Relaxed structures from a DFT study of an O vacancy near the interface of amorphous HfO2 on amorphous Al2O3

They can include metastable forms and reference structures, such as a clean host or a free molecule. Learned potentials proposed many of the starting structures, and made any amorphous part.

A periodic cell (Al52Hf40O157), relaxed in r2SCAN:
249
Lattice="11 0 0 0 11 0 0 0 23.3476" pbc="T T T"
O 6.673 2.667 0
Al 3.348 7.074 0
O 0.782 4.49 0.097
Al 7.88 5.697 0.082
Hf 0.126 6.535 0.247
Hf 1.234 9.474 0.348
Hf 4.655 2.549 0.419
O 3.787 5.322 0.446
O 2.408 0.156 0.467
O 9.702 3.078 0.551
Hf 4.632 10.044 0.64
O 7.217 7.21 0.739
Hf 8.218 1.818 0.869
Hf 8.121 8.936 1.098
O 1.791 7.524 1.159
O 10.132 8.237 1.153
O 4.486 7.725 1.253
O 8.694 10.969 1.524
O 1.022 1.908 1.648
O 6.364 9.936 1.64
O 7.631 4.914 1.653
Hf 5.451 5.869 1.826
O 4.407 1.307 1.941
O 5.168 3.842 2.001
O 10.353 5.698 2.03
Hf 0.143 3.743 2.152
O 1.033 9.734 2.395
O 3.583 9.926 2.391
Hf 2.439 0.668 2.68
O 7.136 1.76 2.682
O 1.74 4.348 3.006
Hf 3.027 8.038 2.96
Hf 10.819 8.137 3.124
O 8.398 8.977 3.153
O 4.004 6.3 3.32
Hf 8.474 5.219 3.423
Hf 7.398 10.851 3.352
O 9.608 3.456 3.537
O 6.637 6.427 3.496
Hf 5.3 2.622 3.646
O 1.38 7.065 3.702
O 3.522 1.761 4.129
O 9.478 6.93 4.191
O 1.29 0.811 4.382
O 7.122 3.942 4.367
O 8.968 0.48 4.493
O 4.503 4.204 4.61
Hf 2.607 5.218 4.556
Hf 7.475 7.916 4.728
O 6.362 9.73 4.713
O 3.276 8.68 4.815
O 10.836 9.062 4.919
Hf 8.405 2.441 5.027
O 6.443 1.546 5.167
Hf 10.809 0.03 5.419
O 1.922 3.531 5.54
Hf 5.711 5.538 5.601
O 7.764 6.023 5.728
O 5.769 7.57 5.853
Hf 2.623 1.617 6.04
Hf 4.654 9.274 6.011
O 4.177 0.251 6.109
O 10.299 2.022 6.132
O 10.053 5.062 6.113
O 1.316 6.043 6.06
Hf 10.509 7.169 6.113
O 8.609 8.584 6.206
O 3.805 5.902 6.421
O 1.426 10.991 6.796
O 8.123 3.132 6.884
O 4.336 2.796 7.004
Hf 0.655 4.124 6.988
Hf 5.66 1.227 7.17
O 0.919 8.181 7.322
O 9.922 10.576 7.375
O 7.749 0.79 7.492
O 6.267 4.979 7.484
Hf 8.416 5.063 7.465
Hf 7.937 9.809 7.572
Hf 2.556 6.921 7.662
O 5.895 10.096 7.69
O 1.594 2.406 7.801
O 3.688 8.677 7.816
O 9.566 6.894 7.864
Hf 9.459 1.76 8.035
Hf 0.662 9.918 8.341
O 10.077 3.777 8.393
O 1.483 5.322 8.417
Hf 4.882 4.009 8.609
O 3.879 0.765 8.683
O 6.015 2.337 8.917
O 0 0.783 9.34
O 4.109 5.881 9.287
O 8.39 9.218 9.372
Hf 4.274 9.898 9.408
O 8.361 5.43 9.524
Hf 2.217 1.646 9.577
O 3.163 3.511 9.654
O 2.132 10.303 9.74
Hf 9.43 7.298 9.862
O 10.992 8.644 9.898
O 8.866 2.138 9.953
O 2.252 7.29 9.956
O 5.776 8.416 10.017
Hf 2.171 5.205 10.301
O 5.832 10.904 10.441
O 0.768 3.754 10.543
Hf 9.571 4.006 10.483
O 5.594 3.97 10.763
Hf 5.607 1.862 10.858
Hf 4.505 7.113 10.874
O 10.52 6.005 10.992
Hf 7.238 9.562 11.056
Hf 10.173 0.802 11.249
O 3.711 1.535 11.217
Hf 1.51 8.866 11.341
O 3.636 8.933 11.276
O 1.278 1.415 11.544
O 8.372 7.819 11.493
O 8.227 0.245 11.742
O 8.224 4.378 12.015
Al 6.507 4.749 11.995
O 6.127 6.488 12.045
O 10.136 2.635 12.101
O 3.209 5.917 12.057
O 10.966 10.095 12.068
Al 0.841 3.11 12.197
Al 2.743 1.173 12.676
O 6.466 2.048 12.689
Al 10.725 6.225 12.754
O 1.104 7.394 12.788
Al 7.492 7.301 12.993
O 6.89 9.07 13.011
O 0.594 4.702 13.073
O 2.121 10.458 13.177
Al 8.095 1.271 13.313
O 2.191 2.839 13.373
O 9.047 6.248 13.548
O 4.269 0.604 13.555
O 9.771 0.656 13.706
Al 2.68 6.609 13.663
O 6.53 4.566 13.796
Al 8.328 4.493 13.917
Al 0.316 10.608 13.853
Al 5.607 1.512 14.17
O 3.452 8.159 14.152
Al 3.558 10.006 14.221
O 8.577 2.767 14.296
O 6.986 0.442 14.547
Al 1.427 4.039 14.627
O 4.278 5.861 14.617
Al 6.808 9.667 14.676
O 6.771 7.351 14.797
O 0.779 1.157 14.932
Al 10.144 2.021 14.921
Al 5.337 4.549 15.046
O 0.073 9.391 15.028
O 1.738 5.816 15.054
Al 4.886 7.531 15.157
O 5.119 9.502 15.222
O 10.758 3.741 15.33
O 5.192 2.738 15.417
O 3.111 10.961 15.696
O 8.309 5.182 15.843
O 8.167 9.264 15.771
Al 2.126 1.396 16.015
O 2.32 3.237 15.988
Al 8.164 7.338 16.013
O 9.915 7.06 16.237
O 9.534 1.209 16.383
Al 10.023 4.957 16.448
Al 10.946 8.501 16.454
Al 8.975 10.534 16.696
O 5.83 4.861 16.752
Al 1.726 6.189 16.769
O 4.695 7.253 16.909
Al 4.263 10.455 16.947
O 1.49 7.879 17.186
Al 5.389 2.527 17.268
Al 7.516 4.543 17.35
O 0.344 5.38 17.526
O 7.088 2.813 17.644
O 10.293 9.776 17.613
O 5.172 0.852 17.658
O 2.489 1.577 17.724
Al 8.662 1.961 17.7
O 9.307 3.76 17.702
O 2.885 5.329 17.734
O 7.468 7.339 17.665
O 5.525 9.548 17.722
Al 2.559 3.394 17.78
Al 4.622 5.654 17.822
O 7.939 0.258 17.944
O 2.901 10.096 18.104
Al 5.859 7.951 18.195
O 4.304 3.501 18.342
Al 2.166 8.646 18.653
Al 6.442 10.693 18.725
O 7.879 5.202 18.998
O 1.263 3.424 19.052
Al 2.75 0.531 19.211
Al 0.478 4.99 19.238
O 5.333 6.558 19.199
Al 10.729 10.382 19.248
Al 8.084 6.938 19.342
O 9.473 2.023 19.394
O 0.923 0.671 19.59
Al 8.838 3.854 19.622
O 6.863 9.084 19.608
O 9.691 7.315 19.656
O 0.794 9.072 19.68
O 3.168 7.941 19.89
Al 0.298 2.27 20.042
O 1.174 6.389 19.961
O 6.532 0.719 20.233
O 3.51 1.813 20.216
Al 4.219 3.419 20.301
O 5.67 4.405 20.342
O 3.942 10.484 20.434
O 9.436 10.699 20.393
O 10.345 4.287 20.459
Al 0.084 7.703 20.519
Al 8.224 1.264 20.643
Al 2.799 6.374 20.752
O 7.934 3.075 20.934
O 3.023 4.585 20.945
Al 5.792 6.044 20.996
O 7.272 7.043 20.963
Al 4.872 0.917 21.081
Al 4.061 8.872 21.199
Al 7.07 8.772 21.333
Al 6.396 3.499 21.736
O 4.354 6.916 21.692
O 0.351 2.39 21.829
Al 9.563 10.567 22.15
O 0.163 8.149 22.217
O 5.583 9.189 22.156
O 8.531 0.97 22.363
Al 10.372 3.866 22.409
O 1.971 6.315 22.369
O 8.392 9.27 22.426
O 6.481 5.146 22.528
O 9.497 5.519 22.698
O 3.064 8.9 22.744
O 4.901 0.672 22.827
Al 2.516 4.531 22.765
O 0.102 10.938 22.876
O 2.738 2.773 23.09
Al 1.314 1.522 23.225

A periodic cell (Al52Hf40O157, charge +1, net moment 1 μB), relaxed in r2SCAN:
249
Lattice="11 0 0 0 11 0 0 0 23.3476" pbc="T T T"
Al 3.304 7.168 0.019
O 0.752 4.529 0.148
Al 7.827 5.769 0.053
Hf 0.056 6.571 0.246
Hf 1.175 9.496 0.342
O 2.401 0.166 0.531
Hf 4.651 2.418 0.515
O 9.66 3.091 0.491
O 3.768 5.452 0.511
O 7.173 7.291 0.681
Hf 8.155 1.859 0.797
Hf 4.504 10.079 0.882
O 1.767 7.601 1.15
O 10.105 8.296 1.144
Hf 8.091 9.001 1.087
O 4.445 7.857 1.289
O 8.648 0.043 1.479
O 7.494 4.964 1.611
O 0.99 1.95 1.694
O 6.329 9.953 1.663
Hf 5.367 5.885 1.857
O 4.394 1.163 1.964
O 5.076 3.81 1.995
O 10.197 5.685 2.018
Hf 0.071 3.792 2.156
O 0.943 9.835 2.378
O 7.024 1.794 2.575
O 3.493 9.96 2.591
Hf 2.343 0.715 2.763
O 1.644 4.425 3.037
Hf 2.91 8.042 3.036
O 8.409 9.059 3.149
Hf 10.686 8.306 3.156
O 3.907 6.316 3.302
Hf 8.423 5.274 3.371
Hf 7.37 10.936 3.371
O 9.546 3.501 3.54
O 6.59 6.476 3.493
Hf 5.298 2.672 3.708
O 1.213 7.168 3.685
O 3.489 1.837 4.12
O 9.41 6.981 4.184
O 1.256 0.867 4.447
O 7.084 3.972 4.361
O 8.959 0.574 4.476
O 4.492 4.265 4.621
Hf 2.578 5.212 4.6
Hf 7.439 7.962 4.724
O 6.311 9.761 4.662
O 3.193 8.594 4.914
O 10.768 9.156 4.965
O 6.465 1.548 5.127
Hf 8.402 2.52 5.072
Hf 10.762 0.105 5.487
O 1.903 3.545 5.562
Hf 5.69 5.585 5.658
O 7.729 6.067 5.749
O 5.745 7.615 5.861
O 1.283 6.071 6.045
Hf 4.613 9.303 6.011
O 4.17 0.286 6.072
Hf 2.62 1.65 6.094
O 10.021 5.09 6.13
Hf 10.483 7.194 6.104
O 10.275 2.091 6.184
O 8.559 8.638 6.206
O 3.778 5.929 6.437
O 1.409 0.029 6.827
O 8.077 3.176 6.925
O 4.347 2.827 6.997
Hf 0.618 4.136 7.007
Hf 5.643 1.241 7.194
O 0.881 8.219 7.317
O 9.896 10.626 7.41
O 7.723 0.821 7.502
O 6.25 5.029 7.527
Hf 8.396 5.115 7.495
Hf 7.915 9.835 7.601
Hf 2.516 6.972 7.66
O 5.873 10.116 7.671
O 1.595 2.437 7.824
O 3.67 8.712 7.825
O 9.545 6.943 7.864
Hf 9.416 1.8 8.095
O 10.055 3.808 8.422
O 1.482 5.334 8.395
Hf 0.641 9.949 8.368
Hf 4.877 4.027 8.645
O 3.862 0.784 8.653
O 5.999 2.349 8.932
O 4.112 5.899 9.301
O 10.988 0.825 9.37
O 8.391 9.251 9.392
Hf 4.272 9.921 9.415
O 8.364 5.475 9.549
Hf 2.212 1.661 9.604
O 3.168 3.521 9.675
O 2.12 10.343 9.752
O 2.202 7.313 9.911
Hf 9.421 7.331 9.879
O 10.979 8.688 9.918
O 8.842 2.177 10
O 5.791 8.444 10.008
Hf 2.168 5.237 10.286
O 5.851 10.934 10.414
Hf 9.573 4.047 10.526
O 0.771 3.79 10.56
O 5.611 3.976 10.794
Hf 5.615 1.88 10.883
Hf 4.545 7.123 10.867
O 10.519 6.046 11.016
Hf 7.238 9.598 11.077
O 3.722 1.509 11.23
O 3.633 8.941 11.228
Hf 10.191 0.83 11.296
Hf 1.516 8.877 11.343
O 8.365 7.857 11.504
O 1.288 1.442 11.58
O 8.245 0.26 11.78
O 3.197 5.948 11.998
O 6.134 6.474 12.04
O 10.16 2.682 12.12
O 8.244 4.426 12.063
Al 6.507 4.729 12.07
O 10.983 10.107 12.107
Al 0.868 3.166 12.225
Al 2.749 1.199 12.711
O 6.486 2.07 12.706
Al 10.737 6.263 12.777
O 1.11 7.44 12.831
Al 7.478 7.31 12.98
O 6.819 9.074 13.008
O 0.632 4.761 13.108
O 2.131 10.45 13.22
Al 8.131 1.311 13.341
O 2.242 2.895 13.364
O 4.278 0.609 13.596
O 9.06 6.326 13.582
Al 2.721 6.6 13.613
O 9.828 0.71 13.699
O 6.569 4.543 13.869
Al 0.342 10.65 13.877
Al 8.366 4.516 13.981
O 3.547 8.177 13.993
Al 5.633 1.517 14.181
Al 3.592 10.006 14.238
O 8.636 2.786 14.314
O 7.022 0.45 14.543
O 4.36 5.819 14.473
Al 1.52 4.081 14.672
O 6.742 7.274 14.745
Al 6.833 9.681 14.675
O 0.876 1.181 14.901
Al 10.232 2.095 14.92
Al 4.887 7.483 15.007
Al 5.36 4.554 15.126
O 1.942 5.83 15.068
O 10.827 9.609 15.215
O 5.175 9.476 15.315
O 5.214 2.724 15.434
O 10.841 3.786 15.355
O 8.232 9.149 15.623
O 8.433 5.173 15.807
O 3.131 10.857 15.753
Al 8.21 7.269 15.88
Al 2.207 1.351 16.036
O 2.412 3.195 15.991
O 9.983 7.043 16.235
O 9.681 1.195 16.342
Al 10.268 5.161 16.447
Al 9.328 10.397 16.356
Al 0.05 8.43 16.508
O 4.264 7.279 16.67
Al 2.315 6.243 16.797
O 5.848 4.874 16.859
Al 4.339 10.267 16.978
O 1.61 7.882 17.148
Al 5.529 2.327 17.201
Al 7.623 4.641 17.315
O 7.256 2.829 17.36
O 0.777 5.431 17.356
O 5.367 0.639 17.497
O 7.331 7.164 17.468
Al 8.539 1.647 17.564
O 10.364 9.691 17.641
O 8.01 10.979 17.594
O 2.561 1.55 17.753
Al 2.559 3.389 17.775
Al 5.581 7.577 17.795
O 3.214 5.144 17.907
O 9.632 4.368 17.966
O 5.46 9.277 18.011
O 2.924 10.046 18.138
Al 4.924 4.956 18.424
O 4.463 3.153 18.457
Al 6.747 10.335 18.604
Al 2.104 8.635 18.665
O 1.253 3.49 19.018
Al 0.201 4.96 19.024
O 7.612 5.127 19.045
O 9.113 2.061 19.145
Al 2.749 0.461 19.221
O 5.319 6.534 19.176
Al 7.973 7.024 19.233
Al 10.723 10.381 19.24
O 9.666 7.016 19.511
O 7.541 8.947 19.479
O 0.934 0.615 19.574
Al 8.817 3.854 19.588
O 0.706 8.992 19.691
O 3.06 7.857 19.893
O 1.063 6.239 19.956
O 6.647 0.474 20.112
Al 1.121 2.249 20.258
O 5.397 4.408 20.347
O 2.908 1.903 20.368
Al 4.004 3.245 20.428
O 3.828 10.509 20.447
O 9.47 10.809 20.384
Al 8.25 1.295 20.534
O 10.258 4.25 20.55
Al 10.98 7.571 20.453
Al 2.646 6.29 20.746
O 7.816 3.063 20.866
Al 5.738 6.124 20.996
O 7.259 7.017 20.961
O 2.96 4.531 21.096
Al 3.965 8.789 21.131
Al 5.307 0.062 21.223
Al 7.278 8.743 21.194
Al 6.427 3.61 21.695
O 4.321 6.971 21.703
O 5.665 9.325 21.654
O 0.51 2.424 21.913
Al 9.554 10.657 22.129
O 0.08 8.104 22.167
O 8.46 1.021 22.303
Al 10.387 3.89 22.345
O 1.944 6.354 22.407
O 8.409 9.331 22.421
O 6.439 5.193 22.458
O 9.456 5.569 22.723
O 3.098 8.975 22.747
O 4.997 0.586 22.852
Al 2.497 4.59 22.895
O 0.077 10.983 22.903
O 6.556 2.694 23.212
O 2.803 2.828 23.226
Al 1.329 1.549 23.307

A periodic cell (Al52Hf40O157, charge +2), relaxed in r2SCAN:
249
Lattice="11 0 0 0 11 0 0 0 23.3476" pbc="T T T"
Al 3.345 7.253 0.023
O 0.826 4.545 0.122
Al 7.908 5.797 0.173
Hf 0.072 6.604 0.255
Hf 1.179 9.503 0.346
O 2.286 0.227 0.39
O 9.753 3.019 0.461
Hf 4.801 2.473 0.634
O 3.778 5.566 0.55
Hf 8.221 1.8 0.814
O 7.151 7.273 0.808
Hf 4.519 10.159 0.823
Hf 8.066 9.008 1.138
O 1.771 7.663 1.166
O 10.07 8.268 1.161
O 4.482 7.915 1.3
O 8.686 0.032 1.547
O 1.066 2.031 1.624
O 6.322 10.013 1.643
O 7.56 4.946 1.68
O 4.309 1.113 1.893
Hf 5.405 5.977 1.885
O 10.246 5.696 2.005
O 5.096 3.875 2.062
Hf 0.107 3.842 2.166
O 0.853 9.929 2.343
O 3.384 9.967 2.445
O 6.933 1.782 2.485
Hf 2.334 0.749 2.728
O 1.683 4.455 3.037
Hf 2.942 8.059 3.033
Hf 10.703 8.35 3.161
O 8.385 9.082 3.178
O 3.945 6.351 3.327
Hf 7.357 10.98 3.421
O 9.586 3.504 3.542
Hf 8.449 5.278 3.453
O 6.602 6.482 3.536
O 1.237 7.216 3.687
Hf 5.345 2.728 3.791
O 3.537 1.85 4.092
O 9.435 7.005 4.177
O 1.281 0.908 4.43
O 7.122 3.961 4.397
O 8.993 0.599 4.461
Hf 2.603 5.237 4.626
O 4.516 4.303 4.668
Hf 7.456 7.986 4.746
O 6.316 9.772 4.678
O 3.229 8.701 4.862
O 10.782 9.175 4.972
O 6.533 1.519 5.078
Hf 8.467 2.527 5.107
Hf 10.802 0.118 5.488
O 1.938 3.558 5.556
Hf 5.704 5.632 5.691
O 7.758 6.073 5.743
O 5.777 7.649 5.905
O 1.286 6.069 6.045
Hf 4.622 9.323 6.041
O 4.206 0.308 6.071
Hf 2.654 1.661 6.089
O 10.024 5.066 6.1
Hf 10.498 7.194 6.104
O 10.31 2.103 6.189
O 8.59 8.633 6.222
O 3.784 5.992 6.428
O 1.438 0.031 6.809
O 8.086 3.167 6.946
O 4.392 2.831 6.984
Hf 0.632 4.126 6.999
Hf 5.667 1.236 7.227
O 0.895 8.222 7.308
O 9.92 10.63 7.404
O 7.747 0.814 7.486
O 6.272 5.051 7.539
Hf 8.419 5.109 7.503
Hf 7.936 9.831 7.612
Hf 2.515 6.978 7.693
O 5.892 10.12 7.687
O 1.626 2.434 7.807
O 3.666 8.727 7.831
O 9.578 6.919 7.862
Hf 9.439 1.786 8.105
O 10.074 3.8 8.413
O 1.494 5.318 8.392
Hf 0.667 9.952 8.369
O 3.897 0.792 8.662
Hf 4.905 4.029 8.658
O 6.032 2.346 8.934
O 4.119 5.897 9.292
O 0.01 0.822 9.361
O 8.407 9.234 9.395
Hf 4.283 9.921 9.434
O 8.386 5.465 9.547
Hf 2.215 1.668 9.613
O 3.196 3.515 9.665
O 2.14 10.347 9.751
O 2.208 7.302 9.904
Hf 9.448 7.316 9.88
O 10.997 8.686 9.903
O 8.86 2.157 9.991
O 5.796 8.439 10.002
Hf 2.172 5.22 10.288
O 5.863 10.922 10.427
O 0.813 3.721 10.531
Hf 9.603 4.024 10.517
O 5.626 3.972 10.769
Hf 5.604 1.865 10.872
Hf 4.558 7.113 10.866
O 10.57 6.013 10.986
Hf 7.249 9.571 11.085
O 3.713 1.497 11.232
O 3.639 8.925 11.239
Hf 10.193 0.805 11.292
Hf 1.521 8.866 11.352
O 8.399 7.838 11.51
O 1.289 1.392 11.581
O 8.25 0.235 11.765
O 8.272 4.397 12.028
Al 6.547 4.733 12.016
O 3.215 5.929 11.985
O 6.161 6.471 12.017
O 10.177 2.659 12.106
O 10.972 10.076 12.102
Al 0.889 3.12 12.21
Al 2.745 1.148 12.71
O 6.482 2.029 12.681
Al 10.758 6.225 12.759
O 1.122 7.414 12.814
Al 7.503 7.285 12.988
O 6.839 9.043 13.017
O 0.656 4.72 13.067
O 2.116 10.398 13.22
Al 8.122 1.281 13.326
O 2.248 2.846 13.359
O 4.278 0.536 13.57
O 9.085 6.273 13.556
Al 2.737 6.566 13.605
O 9.818 0.692 13.679
O 6.586 4.533 13.8
Al 0.32 10.621 13.87
Al 8.376 4.493 13.962
O 3.549 8.136 14.03
Al 5.625 1.461 14.14
Al 3.58 9.958 14.242
O 8.621 2.76 14.292
O 7.016 0.412 14.529
O 4.34 5.786 14.467
Al 1.504 4.034 14.655
Al 6.817 9.646 14.687
O 6.743 7.247 14.755
O 0.857 1.141 14.889
Al 10.217 2.074 14.902
Al 5.376 4.508 15.037
O 1.893 5.802 15.026
Al 4.891 7.433 15.054
O 10.766 9.595 15.202
O 10.81 3.777 15.327
O 5.222 2.683 15.365
O 5.17 9.433 15.351
O 8.182 9.129 15.686
O 3.13 10.823 15.748
O 8.403 5.154 15.807
Al 8.149 7.261 15.941
Al 2.19 1.308 16.023
O 2.372 3.139 15.973
O 9.915 7.051 16.249
O 9.669 1.187 16.333
Al 10.189 5.141 16.421
Al 9.296 10.393 16.362
Al 10.995 8.427 16.494
O 5.892 4.914 16.716
Al 2.149 6.224 16.738
O 4.312 7.214 16.729
Al 4.336 10.213 16.98
Al 5.533 2.268 17.131
O 1.579 7.895 17.103
O 7.238 2.806 17.315
Al 7.602 4.603 17.339
O 0.65 5.482 17.339
O 5.386 0.579 17.496
Al 8.525 1.649 17.55
O 7.287 7.111 17.558
O 10.354 9.697 17.64
O 8.006 10.982 17.606
O 2.571 1.502 17.738
Al 2.612 3.316 17.757
O 3.049 5.127 17.765
Al 5.541 7.519 17.927
O 9.572 4.354 17.954
Al 4.739 4.959 18.055
O 5.426 9.229 18.095
O 2.914 10.033 18.132
O 4.484 3.214 18.202
Al 2.077 8.63 18.633
Al 6.718 10.355 18.596
O 1.25 3.475 18.954
Al 0.251 4.976 19.01
O 9.083 2.059 19.143
O 7.576 5.033 19.128
Al 2.777 0.459 19.206
O 5.191 6.24 19.187
Al 10.728 10.396 19.224
Al 7.957 6.957 19.266
O 7.533 9.002 19.511
O 0.95 0.614 19.578
Al 8.889 3.847 19.594
O 9.62 7.017 19.601
O 0.702 9.008 19.685
O 1.066 6.335 19.893
O 3.101 7.919 19.856
O 6.651 0.547 20.108
Al 1.124 2.256 20.21
O 2.932 1.939 20.324
O 3.865 10.54 20.426
O 9.489 10.815 20.396
O 10.361 4.274 20.525
Al 10.958 7.612 20.462
Al 8.286 1.278 20.558
Al 2.627 6.41 20.717
O 5.33 3.963 20.832
O 7.089 7.004 20.861
O 8.112 3.079 21.048
Al 3.747 3.261 21.023
O 2.815 4.696 21.03
Al 5.666 5.965 20.996
Al 3.981 8.83 21.116
Al 5.345 0.071 21.206
Al 7.213 8.701 21.187
O 4.324 6.973 21.683
O 5.652 9.359 21.712
Al 6.73 3.673 21.823
O 0.566 2.413 21.904
Al 9.465 10.529 22.113
O 0.058 8.167 22.178
O 8.367 0.892 22.339
Al 10.427 3.904 22.323
O 1.946 6.483 22.411
O 8.358 9.207 22.436
O 6.577 5.256 22.503
O 9.492 5.568 22.739
O 3.125 9.017 22.735
O 5.002 0.707 22.779
O 3.335 3.101 22.816
Al 2.54 4.759 22.889
O 10.907 10.941 22.977
O 6.628 2.689 23.235
Al 0.963 1.376 23.311

A periodic cell (Al52Hf40O157, charge +2), relaxed in r2SCAN:
249
Lattice="11 0 0 0 11 0 0 0 23.3476" pbc="T T T"
O 6.697 2.623 0.029
Al 3.344 7.251 -0.001
O 0.834 4.567 0.096
Hf 0.06 6.57 0.243
Hf 1.257 9.547 0.335
O 2.468 0.225 0.529
Hf 4.729 2.433 0.516
O 9.751 3.057 0.512
O 3.854 5.544 0.483
O 6.973 7.295 0.585
Hf 8.302 1.759 0.858
Hf 4.528 10.112 0.94
O 1.78 7.608 1.074
Hf 8.032 8.938 1.11
O 10.004 8.179 1.154
O 4.419 7.948 1.316
O 7.51 5.064 1.395
O 8.717 10.922 1.493
O 1.093 1.999 1.646
O 6.339 9.959 1.745
Hf 5.411 5.963 1.85
O 4.454 1.24 2.004
O 5.137 3.855 1.97
O 10.241 5.644 1.954
Hf 0.149 3.796 2.142
O 0.928 9.815 2.33
O 7.146 1.773 2.615
O 3.478 10.023 2.636
Hf 2.401 0.795 2.784
O 1.717 4.443 3.026
Hf 2.892 8.078 3.053
Hf 10.652 8.337 3.15
Hf 8.448 5.269 3.159
O 8.401 9.023 3.173
O 3.925 6.367 3.304
O 6.677 6.485 3.434
Hf 7.403 10.908 3.428
O 9.596 3.502 3.469
O 1.188 7.194 3.636
Hf 5.353 2.702 3.684
O 3.526 1.891 4.135
O 9.41 6.925 4.153
O 7.155 4.009 4.277
O 1.286 0.885 4.433
O 9.001 0.581 4.483
O 4.546 4.288 4.612
Hf 2.629 5.216 4.603
Hf 7.462 7.92 4.753
O 6.372 9.769 4.756
O 3.179 8.603 4.93
Hf 8.444 2.555 5.021
O 10.77 9.168 4.957
O 6.492 1.585 5.119
Hf 10.797 0.117 5.487
O 1.928 3.555 5.558
Hf 5.709 5.57 5.72
O 5.702 7.593 5.79
O 7.709 6.111 5.854
O 4.194 0.288 6.05
O 1.314 6.079 6.032
Hf 4.617 9.303 6.026
Hf 2.655 1.67 6.109
O 10.038 5.093 6.133
Hf 10.488 7.179 6.095
O 10.31 2.11 6.169
O 8.602 8.615 6.216
O 3.797 5.895 6.48
O 1.434 0.036 6.826
O 8.095 3.182 6.883
O 4.354 2.825 6.99
Hf 0.635 4.143 6.997
Hf 5.666 1.241 7.176
O 0.891 8.214 7.312
O 9.91 10.635 7.398
O 7.731 0.821 7.493
Hf 8.414 5.11 7.511
O 6.258 5.004 7.58
Hf 7.926 9.836 7.582
Hf 2.523 6.965 7.667
O 5.878 10.115 7.678
O 1.612 2.451 7.82
O 3.681 8.704 7.835
O 9.583 6.923 7.875
Hf 9.424 1.805 8.065
O 10.065 3.807 8.413
O 1.479 5.344 8.413
Hf 0.653 9.946 8.353
O 3.849 0.779 8.633
Hf 4.862 4.015 8.655
O 5.992 2.332 8.925
O 4.093 5.888 9.322
O 0.004 0.828 9.353
O 8.385 9.246 9.377
Hf 4.27 9.93 9.422
Hf 2.21 1.658 9.595
O 8.376 5.474 9.564
O 3.157 3.52 9.705
O 2.126 10.331 9.755
O 2.223 7.319 9.946
Hf 9.435 7.332 9.873
O 10.985 8.697 9.911
O 8.85 2.171 9.976
O 5.775 8.447 10.013
Hf 2.157 5.241 10.307
O 5.853 10.93 10.409
O 0.768 3.768 10.54
Hf 9.591 4.034 10.507
O 5.618 3.969 10.769
Hf 5.624 1.87 10.877
Hf 4.522 7.134 10.87
O 10.556 6.053 11.003
Hf 7.235 9.585 11.069
O 3.73 1.488 11.22
Hf 10.186 0.813 11.264
Hf 1.514 8.884 11.339
O 3.632 8.951 11.28
O 8.373 7.862 11.501
O 1.292 1.418 11.573
O 8.245 0.249 11.762
O 8.26 4.417 12.041
Al 6.536 4.763 11.99
O 6.137 6.495 12.021
O 10.156 2.65 12.104
O 3.218 5.965 12.063
O 10.98 10.106 12.108
Al 0.864 3.13 12.194
Al 2.758 1.181 12.698
O 6.488 2.04 12.705
Al 10.742 6.26 12.769
O 1.117 7.45 12.844
Al 7.481 7.318 12.974
O 6.833 9.079 13.028
O 0.593 4.722 13.068
O 2.124 10.446 13.25
Al 8.123 1.293 13.321
O 2.246 2.89 13.34
O 4.29 0.584 13.587
O 9.052 6.322 13.566
O 9.81 0.703 13.698
Al 2.724 6.66 13.652
O 6.54 4.567 13.784
Al 8.341 4.504 13.942
Al 0.33 10.667 13.864
Al 5.64 1.496 14.181
O 3.539 8.19 14.199
O 8.611 2.778 14.298
Al 3.579 10.026 14.273
O 7.033 0.433 14.561
Al 1.479 4.064 14.607
O 4.316 5.883 14.682
Al 6.839 9.665 14.703
O 6.764 7.284 14.756
O 0.871 1.21 14.882
Al 10.213 2.091 14.886
Al 5.358 4.539 15.033
O 1.807 5.841 14.995
Al 4.964 7.519 15.184
O 10.773 9.659 15.214
O 10.816 3.776 15.346
O 5.207 2.743 15.385
O 5.184 9.516 15.408
O 8.179 9.121 15.742
O 8.381 5.148 15.765
O 3.144 10.943 15.761
Al 8.236 7.193 15.861
Al 2.193 1.423 16.023
O 2.39 3.26 15.966
O 10.007 7.039 16.143
O 9.701 1.215 16.337
Al 10.136 5.093 16.406
Al 9.282 10.428 16.37
Al 10.998 8.466 16.469
Al 1.901 6.221 16.695
O 5.829 4.732 16.798
O 4.908 7.273 16.97
Al 4.336 10.387 16.987
O 1.619 7.935 17.075
Al 5.517 2.663 17.21
Al 7.616 4.765 17.437
O 0.531 5.482 17.398
O 5.301 0.897 17.512
O 7.272 2.889 17.493
O 8 0.087 17.602
Al 8.608 1.753 17.559
O 3.059 5.327 17.636
O 7.561 6.809 17.559
O 10.301 9.665 17.646
O 2.558 1.638 17.742
Al 2.567 3.481 17.751
Al 4.73 5.692 17.812
O 9.443 4.343 17.933
O 5.545 9.517 18.076
O 2.933 10.12 18.136
Al 6.138 7.877 18.207
Al 6.512 10.916 18.43
O 4.386 3.417 18.496
Al 2.173 8.659 18.619
O 1.262 3.638 18.98
Al 0.186 5.129 19.12
Al 2.685 0.558 19.221
O 9.258 1.992 19.164
Al 10.727 10.363 19.215
O 7.597 4.996 19.342
O 5.413 6.427 19.297
O 7.421 8.427 19.443
O 0.854 0.669 19.504
Al 8.162 6.731 19.465
Al 8.899 3.753 19.617
O 9.888 6.739 19.611
O 0.756 8.988 19.633
O 1.305 6.316 19.889
O 3.221 8.001 19.853
O 6.773 0.519 20.078
Al 0.976 2.347 20.179
Al 3.973 3.199 20.249
O 2.737 2.014 20.336
O 9.466 10.633 20.398
O 3.869 10.732 20.434
O 10.372 4.208 20.526
Al 0.162 7.569 20.486
Al 8.407 1.185 20.558
Al 2.883 6.413 20.706
O 8.101 2.96 21.003
O 3.523 4.731 20.995
Al 5.75 6.188 21.055
Al 4.047 9.007 21.113
Al 5.339 0.398 21.217
O 5.264 2.433 21.153
Al 7.269 8.72 21.197
O 7.391 6.926 21.311
O 5.735 9.496 21.52
O 4.434 7.148 21.731
Al 6.647 3.301 21.789
O 0.518 2.429 21.904
O 6.333 4.954 22.187
O 0.119 8.133 22.162
Al 9.6 10.518 22.169
O 8.519 0.896 22.337
O 2.06 6.36 22.306
Al 10.413 3.883 22.367
O 8.412 9.235 22.44
O 9.468 5.55 22.665
O 3.144 9.06 22.717
O 5.067 0.565 22.945
Al 2.622 4.67 22.863
O 0.13 10.956 22.86
O 2.912 2.905 23.118
Al 7.735 5.878 23.091
Al 1.435 1.615 23.257
